Relaxed structures from a DFT study of gaseous AlCl2(OH2); name: aquadichloroaluminium

They can include metastable forms and fragments. An ion may have rearranged or come apart. Learned potentials proposed many of the starting structures.

The neutral form of AlCl2(OH2) (1 Al, 2 Cl, 2 H and 1 O atoms, doublet), relaxed in ωB97X-D3(BJ):
6
pbc="F F F"
Al -0.188 0.952 -0.7
Cl 1.341 1.715 0.597
Cl 0.488 -0.487 -2.141
O -0.777 -0.456 0.616
H -0.64 -1.329 0.22
H -0.223 -0.395 1.408

The cation of AlCl2(OH2) (1 Al, 2 Cl, 2 H and 1 O atoms, charge +1, singlet), relaxed in ωB97X-D3(BJ):
6
pbc="F F F"
Al 0.551 0.369 -0.606
Cl 1.786 1.646 0.359
Cl 0.087 -0.384 -2.425
O -0.583 -0.393 0.643
H -1.273 -1.045 0.436
H -0.568 -0.193 1.594

The anion of AlCl2(OH2) (1 Al, 2 Cl, 2 H and 1 O atoms, charge -1, singlet), relaxed in ωB97X-D3(BJ):
6
pbc="F F F"
Al 1.434 0.341 -2.002
Cl 1.285 1.509 -0.041
Cl -0.12 -1.267 -1.521
O -1.109 -0.246 1.514
H -1.037 -0.782 0.712
H -0.454 0.444 1.337
